Relaxed crystal structures

LiZnAlS3 (Cmc21), relaxed in r2SCAN+rVV10:
{"group": "Cmc2_1", "cell": {"a": 3.728, "b": 20.148, "c": 6.226}, "sites": [["Li", "4a", 0, 0.0547, 0.5], ["Al", "4a", 0, 0.6136, 0.017], ["Zn", "4a", 0, 0.7199, 0.5028], ["S", "4a", 0, 0.0623, 0.8899], ["S", "4a", 0, 0.6152, 0.3727], ["S", "4a", 0, 0.7198, 0.8823]]}

LiZnBe2AlS5 (Cmc21), relaxed in r2SCAN+rVV10:
{"group": "Cmc2_1", "cell": {"a": 3.591, "b": 32.417, "c": 5.936}, "sites": [["Li", "4a", 0, 0.037, 0.5], ["Al", "4a", 0, 0.5723, 0.0216], ["Be", "4a", 0, 0.6388, 0.504], ["Zn", "4a", 0, 0.1727, 0.0178], ["Be", "4a", 0, 0.2333, 0.5065], ["S", "4a", 0, 0.0368, 0.9033], ["S", "4a", 0, 0.5793, 0.3906], ["S", "4a", 0, 0.6371, 0.8656], ["S", "4a", 0, 0.1712, 0.4069], ["S", "4a", 0, 0.239, 0.871]]}

CsZn5GaS7 (Pmn21), relaxed in r2SCAN+rVV10:
{"group": "Pmn2_1", "cell": {"a": 3.82, "b": 29.694, "c": 5.361}, "sites": [["Cs", "2a", 0, 0.0423, 0.75], ["Ga", "2a", 0, 0.8563, 0.8922], ["Zn", "2a", 0, 0.2132, -0.0988], ["Zn", "2a", 0, 0.7246, -0.0911], ["Zn", "2a", 0, 0.3411, -0.0908], ["Zn", "2a", 0, 0.5963, -0.0915], ["Zn", "2a", 0, 0.4684, -0.0912], ["S", "2a", 0, 0.9234, 0.7351], ["S", "2a", 0, 0.1525, 0.6415], ["S", "2a", 0, 0.7889, 0.6537], ["S", "2a", 0, 0.2776, 0.6567], ["S", "2a", 0, 0.6603, 0.6578], ["S", "2a", 0, 0.4046, 0.6571], ["S", "2a", 0, 0.5322, 0.6575]]}

LiZn4AlSi6S6 (Cmc21), relaxed in r2SCAN+rVV10:
{"group": "Cmc2_1", "cell": {"a": 3.785, "b": 59.701, "c": 6.275}, "sites": [["Li", "4a", 0, 0.0186, 0.5047], ["Al", "4a", 0, 0.5378, 0.0213], ["Zn", "4a", 0, 0.5738, 0.5034], ["Zn", "4a", 0, 0.0922, 0.0183], ["Zn", "4a", 0, 0.13, 0.5227], ["Zn", "4a", 0, 0.6491, -0.0058], ["Si", "4a", 0, 0.6847, 0.4833], ["Si", "4a", 0, 0.6856, 0.8557], ["Si", "4a", 0, 0.2049, -0.0308], ["Si", "4a", 0, 0.2023, 0.3429], ["Si", "4a", 0, 0.2394, 0.4742], ["Si", "4a", 0, 0.2419, 0.8481], ["S", "4a", 0, 0.021, 0.8943], ["S", "4a", 0, 0.5383, 0.3748], ["S", "4a", 0, 0.5736, 0.885], ["S", "4a", 0, 0.0938, 0.3894], ["S", "4a", 0, 0.1283, 0.8908], ["S", "4a", 0, 0.6487, 0.3816]]}

LiZn4AlSi6S6 (Cmc21), relaxed in PBEsol:
{"group": "Cmc2_1", "cell": {"a": 3.783, "b": 59.637, "c": 6.26}, "sites": [["Li", "4a", 0, 0.0186, 0.5047], ["Al", "4a", 0, 0.538, 0.0222], ["Zn", "4a", 0, 0.574, 0.5036], ["Zn", "4a", 0, 0.0923, 0.0183], ["Zn", "4a", 0, 0.13, 0.5228], ["Zn", "4a", 0, 0.6489, -0.0041], ["Si", "4a", 0, 0.6846, 0.4829], ["Si", "4a", 0, 0.6855, 0.8563], ["Si", "4a", 0, 0.205, -0.0328], ["Si", "4a", 0, 0.2021, 0.3413], ["Si", "4a", 0, 0.2392, 0.4728], ["Si", "4a", 0, 0.2421, 0.8469], ["S", "4a", 0, 0.021, 0.8946], ["S", "4a", 0, 0.5384, 0.3773], ["S", "4a", 0, 0.5739, 0.8847], ["S", "4a", 0, 0.0938, 0.3896], ["S", "4a", 0, 0.1284, 0.8912], ["S", "4a", 0, 0.6484, 0.3815]]}

LiZnGaSi3S3 (C2/m), relaxed in r2SCAN+rVV10:
{"group": "C2/m", "cell": {"a": 60.622, "b": 3.78, "c": 6.295, "beta": 96.75}, "sites": [["Li", "4i", 0.0187, 0, 0.8297], ["Ga", "4i", 0.5386, 0, 0.3791], ["Zn", "4i", 0.5738, 0, 0.895], ["Zn", "4i", 0.0911, 0, 0.45], ["Li", "4i", 0.1301, 0, 0.9704], ["Ga", "4i", 0.6492, 0, 0.479], ["Si", "4i", 0.6853, 0, -0.0104], ["Si", "4i", 0.6855, 0, 0.3642], ["Si", "4i", 0.2042, 0, 0.5085], ["Si", "4i", 0.2039, 0, 0.8823], ["Si", "4i", 0.2406, 0, 0.0527], ["Si", "4i", 0.2408, 0, 0.4267], ["S", "4i", 0.0222, 0, 0.2248], ["S", "4i", 0.5381, 0, 0.7328], ["S", "4i", 0.5748, 0, 0.2808], ["S", "4i", 0.0935, 0, 0.813], ["S", "4i", 0.1289, 0, 0.3572], ["S", "4i", 0.6508, 0, 0.8514]]}

NaLiZn2Ga2Si6S6 (C2/m), relaxed in r2SCAN+rVV10:
{"group": "C2/m", "cell": {"a": 62.49, "b": 3.785, "c": 6.307, "beta": 97.17}, "sites": [["Na", "4i", 0.0175, 0, 0.7852], ["Ga", "4i", 0.5447, 0, 0.3718], ["Zn", "4i", 0.5797, 0, 0.8863], ["Zn", "4i", 0.0955, 0, 0.4416], ["Li", "4i", 0.1341, 0, 0.9643], ["Ga", "4i", 0.6521, 0, 0.4722], ["Si", "4i", 0.6873, 0, 0.9853], ["Si", "4i", 0.6873, 0, 0.3597], ["Si", "4i", 0.2055, 0, 0.5055], ["Si", "4i", 0.2053, 0, 0.8792], ["Si", "4i", 0.2409, 0, 0.0522], ["Si", "4i", 0.241, 0, 0.426], ["S", "4i", 0.0269, 0, 0.2303], ["S", "4i", 0.5454, 0, 0.7235], ["S", "4i", 0.5796, 0, 0.2701], ["S", "4i", 0.0987, 0, 0.8044], ["S", "4i", 0.1323, 0, 0.3498], ["S", "4i", 0.6538, 0, 0.8446]]}

LiCuZn2Ga2Si6S6 (C2/m), relaxed in r2SCAN+rVV10:
{"group": "C2/m", "cell": {"a": 60.07, "b": 3.773, "c": 6.262, "beta": 96.65}, "sites": [["Li", "4i", 0.0194, 0, 0.8338], ["Ga", "4i", 0.5387, 0, 0.3818], ["Zn", "4i", 0.5753, 0, 0.8987], ["Zn", "4i", 0.092, 0, 0.4487], ["Cu", "4i", 0.1312, 0, 0.9774], ["Ga", "4i", 0.6488, 0, 0.4829], ["Si", "4i", 0.6843, 0, 0.9899], ["Si", "4i", 0.6851, 0, 0.3657], ["Si", "4i", 0.2039, 0, 0.5089], ["Si", "4i", 0.2032, 0, 0.8827], ["Si", "4i", 0.2404, 0, 0.0521], ["Si", "4i", 0.2407, 0, 0.4269], ["S", "4i", 0.0218, 0, 0.2296], ["S", "4i", 0.5392, 0, 0.7382], ["S", "4i", 0.5752, 0, 0.2827], ["S", "4i", 0.0953, 0, 0.8157], ["S", "4i", 0.1291, 0, 0.3432], ["S", "4i", 0.6488, 0, 0.859]]}

CuZnGaSi3S3 (C2/m), relaxed in r2SCAN+rVV10:
{"group": "C2/m", "cell": {"a": 59.306, "b": 3.771, "c": 6.254, "beta": 96.5}, "sites": [["Cu", "4i", 0.0206, 0, 0.8644], ["Ga", "4i", 0.536, 0, 0.3882], ["Zn", "4i", 0.5732, 0, 0.9047], ["Zn", "4i", 0.0902, 0, 0.4521], ["Cu", "4i", 0.1297, 0, 0.98], ["Ga", "4i", 0.6476, 0, 0.4854], ["Si", "4i", 0.6835, 0, 0.9914], ["Si", "4i", 0.6843, 0, 0.3673], ["Si", "4i", 0.2034, 0, 0.51], ["Si", "4i", 0.2026, 0, 0.8839], ["Si", "4i", 0.2403, 0, 0.0523], ["Si", "4i", 0.2406, 0, 0.4272], ["S", "4i", 0.0191, 0, 0.2314], ["S", "4i", 0.5362, 0, 0.7493], ["S", "4i", 0.573, 0, 0.288], ["S", "4i", 0.0933, 0, 0.8194], ["S", "4i", 0.1276, 0, 0.3462], ["S", "4i", 0.6475, 0, 0.8615]]}

LiZnGaSi3S3 (Pmc21), relaxed in r2SCAN+rVV10:
{"group": "Pmc2_1", "cell": {"a": 3.775, "b": 60.186, "c": 6.282}, "sites": [["Zn", "2a", 0, 0.0184, 0.513], ["Zn", "2b", 0.5, 0.0361, 0.012], ["Zn", "2a", 0, 0.0918, 0], ["Zn", "2b", 0.5, 0.0728, 0.5154], ["Ga", "2a", 0, 0.1272, 0.5204], ["Li", "2b", 0.5, 0.1466, 1.0015], ["Li", "2b", 0.5, 0.1835, 0.4994], ["Ga", "2a", 0, 0.2038, -0.001], ["Ga", "2a", 0, 0.2386, 0.4997], ["Li", "2b", 0.5, 0.2583, 1.0011], ["Li", "2b", 0.5, 0.2965, 0.5008], ["Ga", "2a", 0, 0.3166, -0.019], ["Si", "2a", 0, 0.3518, 0.4545], ["Si", "2a", 0, 0.3529, 0.829], ["Si", "2b", 0.5, 0.3716, 0.9515], ["Si", "2b", 0.5, 0.3704, 0.3258], ["Si", "2b", 0.5, 0.4072, 0.4542], ["Si", "2b", 0.5, 0.4082, 0.8282], ["Si", "2a", 0, 0.4267, 0.954], ["Si", "2a", 0, 0.4259, 0.3281], ["Si", "2a", 0, 0.4626, 0.4544], ["Si", "2a", 0, 0.4634, 0.8286], ["Si", "2b", 0.5, 0.482, 0.9544], ["Si", "2b", 0.5, 0.4813, 0.3286], ["S", "2a", 0, 0.0178, 0.8847], ["S", "2b", 0.5, 0.0367, 0.3844], ["S", "2b", 0.5, 0.0723, 0.8853], ["S", "2a", 0, 0.0912, 0.3807], ["S", "2a", 0, 0.1271, 0.8759], ["S", "2b", 0.5, 0.1443, 0.3878], ["S", "2b", 0.5, 0.185, 0.8866], ["S", "2a", 0, 0.2036, 0.364], ["S", "2a", 0, 0.2387, 0.8641], ["S", "2b", 0.5, 0.2575, 0.387], ["S", "2b", 0.5, 0.2964, 0.8864], ["S", "2a", 0, 0.3172, 0.3546]]}

LiZnGaSi3S3 (P2/m), relaxed in r2SCAN+rVV10:
{"group": "P2/m", "cell": {"a": 60.283, "b": 3.777, "c": 6.288, "beta": 93.31}, "sites": [["Li", "2m", 0.0186, 0, 0.8184], ["Ga", "2n", 0.0388, 0.5, 0.3556], ["Zn", "2n", 0.0735, 0.5, 0.8564], ["Zn", "2m", 0.0931, 0, 0.3838], ["Zn", "2m", 0.1291, 0, 0.8957], ["Zn", "2n", 0.1457, 0.5, 0.4268], ["Li", "2n", 0.184, 0.5, 0.9275], ["Ga", "2m", 0.2033, 0, 0.444], ["Ga", "2m", 0.239, 0, 0.9601], ["Li", "2n", 0.2579, 0.5, 0.4743], ["Li", "2n", 0.2969, 0.5, 0.9975], ["Ga", "2m", 0.3165, 0, 0.4874], ["Si", "2m", 0.352, 0, 0.9807], ["Si", "2m", 0.3528, 0, 0.3555], ["Si", "2n", 0.3715, 0.5, 0.4885], ["Si", "2n", 0.3705, 0.5, 0.8622], ["Si", "2n", 0.4073, 0.5, 0.0111], ["Si", "2n", 0.4081, 0.5, 0.3854], ["Si", "2m", 0.4266, 0, 0.5215], ["Si", "2m", 0.4261, 0, 0.8953], ["Si", "2m", 0.4629, 0, 0.0422], ["Si", "2m", 0.4632, 0, 0.4164], ["Si", "2n", 0.4817, 0.5, 0.5527], ["Si", "2n", 0.4816, 0.5, 0.9268], ["S", "2m", 0.0223, 0, 0.2116], ["S", "2n", 0.0381, 0.5, 0.7101], ["S", "2n", 0.075, 0.5, 0.2375], ["S", "2m", 0.0928, 0, 0.7528], ["S", "2m", 0.1295, 0, 0.2718], ["S", "2n", 0.1474, 0.5, 0.7892], ["S", "2n", 0.1842, 0.5, 0.3176], ["S", "2m", 0.2042, 0, 0.8069], ["S", "2m", 0.2381, 0, 0.3246], ["S", "2n", 0.2581, 0.5, 0.8611], ["S", "2n", 0.2962, 0.5, 0.3823], ["S", "2m", 0.3173, 0, 0.8613]]}

Li3Zn4GaAl2Si10S10 (C2/m), relaxed in r2SCAN+rVV10:
{"group": "C2/m", "cell": {"a": 100.574, "b": 3.779, "c": 6.28, "beta": 94.2}, "sites": [["Li", "4i", 0.0115, 0, 0.8253], ["Ga", "4i", 0.5231, 0, 0.3637], ["Zn", "4i", 0.5445, 0, 0.8698], ["Zn", "4i", 0.0557, 0, 0.3968], ["Zn", "4i", 0.0779, 0, 0.9222], ["Zn", "4i", 0.589, 0, 0.4198], ["Al", "4i", 0.6104, 0, 0.9635], ["Li", "4i", 0.1215, 0, 0.4612], ["Li", "4i", 0.1445, 0, 0.9862], ["Al", "4i", 0.6559, 0, 0.4867], ["Si", "4i", 0.6779, 0, 0.9802], ["Si", "4i", 0.6781, 0, 0.3548], ["Si", "4i", 0.1895, 0, 0.487], ["Si", "4i", 0.1889, 0, 0.861], ["Si", "4i", 0.211, 0, 0.0167], ["Si", "4i", 0.2114, 0, 0.3913], ["Si", "4i", 0.7225, 0, 0.5297], ["Si", "4i", 0.7223, 0, 0.9037], ["Si", "4i", 0.7444, 0, 0.0562], ["Si", "4i", 0.7445, 0, 0.4306], ["S", "4i", 0.013, 0, 0.2197], ["S", "4i", 0.5232, 0, 0.7194], ["S", "4i", 0.5447, 0, 0.2502], ["S", "4i", 0.0562, 0, 0.7679], ["S", "4i", 0.0772, 0, 0.292], ["S", "4i", 0.589, 0, 0.8016], ["S", "4i", 0.6101, 0, 0.3158], ["S", "4i", 0.1206, 0, 0.8488], ["S", "4i", 0.1445, 0, 0.3747], ["S", "4i", 0.6569, 0, 0.8542]]}

Li3Zn4GaAl2Si10S10 (Cm), relaxed in r2SCAN+rVV10:
{"group": "Cm", "cell": {"a": 100.088, "b": 3.777, "c": 6.277, "beta": 90.01}, "sites": [["Si", "2a", 0.0108, 0, 0.454], ["Si", "2a", 0.0115, 0, 0.8286], ["Si", "2a", 0.5227, 0, 0.951], ["Si", "2a", 0.522, 0, 0.3254], ["Si", "2a", 0.5441, 0, 0.4537], ["Si", "2a", 0.5448, 0, 0.8278], ["Si", "2a", 0.0559, 0, 0.9534], ["Si", "2a", 0.0553, 0, 0.3277], ["Si", "2a", 0.0774, 0, 0.4538], ["Si", "2a", 0.078, 0, 0.8281], ["Si", "2a", 0.5892, 0, 0.9539], ["Si", "2a", 0.5886, 0, 0.3281], ["Si", "2a", 0.6106, 0, 0.4535], ["Si", "2a", 0.6113, 0, 0.8278], ["Si", "2a", 0.1225, 0, 0.9538], ["Si", "2a", 0.1218, 0, 0.3279], ["Si", "2a", 0.1438, 0, 0.4512], ["Si", "2a", 0.1447, 0, 0.8256], ["Si", "2a", 0.6558, 0, 0.9543], ["Si", "2a", 0.6551, 0, 0.3289], ["Ga", "2a", 0.6769, 0, 0.4805], ["Li", "2a", 0.1892, 0, -0.0005], ["Li", "2a", 0.2119, 0, 0.503], ["Al", "2a", 0.7232, 0, 0.0186], ["Zn", "2a", 0.7445, 0, 0.5], ["Zn", "2a", 0.2558, 0, 0.0167], ["Zn", "2a", 0.278, 0, 0.5138], ["Zn", "2a", 0.7885, 0, 0.0149], ["Zn", "2a", 0.8108, 0, 0.515], ["Zn", "2a", 0.3213, 0, 0.0139], ["Zn", "2a", 0.3435, 0, 0.517], ["Zn", "2a", 0.8548, 0, 0.0003], ["Al", "2a", 0.8761, 0, 0.5184], ["Li", "2a", 0.3876, 0, 0.0014], ["Li", "2a", 0.4098, 0, 0.4986], ["Al", "2a", 0.9219, 0, -0.0019], ["Al", "2a", 0.9429, 0, 0.4988], ["Li", "2a", 0.4545, 0, 0.0009], ["Li", "2a", 0.4775, 0, 0.4995], ["Ga", "2a", 0.9896, 0, 0.9805], ["S", "2a", 0.6767, 0, 0.8545], ["S", "2a", 0.189, 0, 0.3862], ["S", "2a", 0.213, 0, 0.8909], ["S", "2a", 0.7234, 0, 0.3714], ["S", "2a", 0.7446, 0, 0.882], ["S", "2a", 0.2563, 0, 0.3869], ["S", "2a", 0.2775, 0, 0.8864], ["S", "2a", 0.789, 0, 0.3868], ["S", "2a", 0.8103, 0, 0.8869], ["S", "2a", 0.3218, 0, 0.3865], ["S", "2a", 0.3431, 0, 0.8872], ["S", "2a", 0.8546, 0, 0.3823], ["S", "2a", 0.876, 0, 0.8714], ["S", "2a", 0.3861, 0, 0.3902], ["S", "2a", 0.4109, 0, 0.8893], ["S", "2a", 0.9221, 0, 0.3604], ["S", "2a", 0.9426, 0, 0.8604], ["S", "2a", 0.454, 0, 0.3898], ["S", "2a", 0.4775, 0, 0.886], ["S", "2a", 0.99, 0, 0.3543]]}
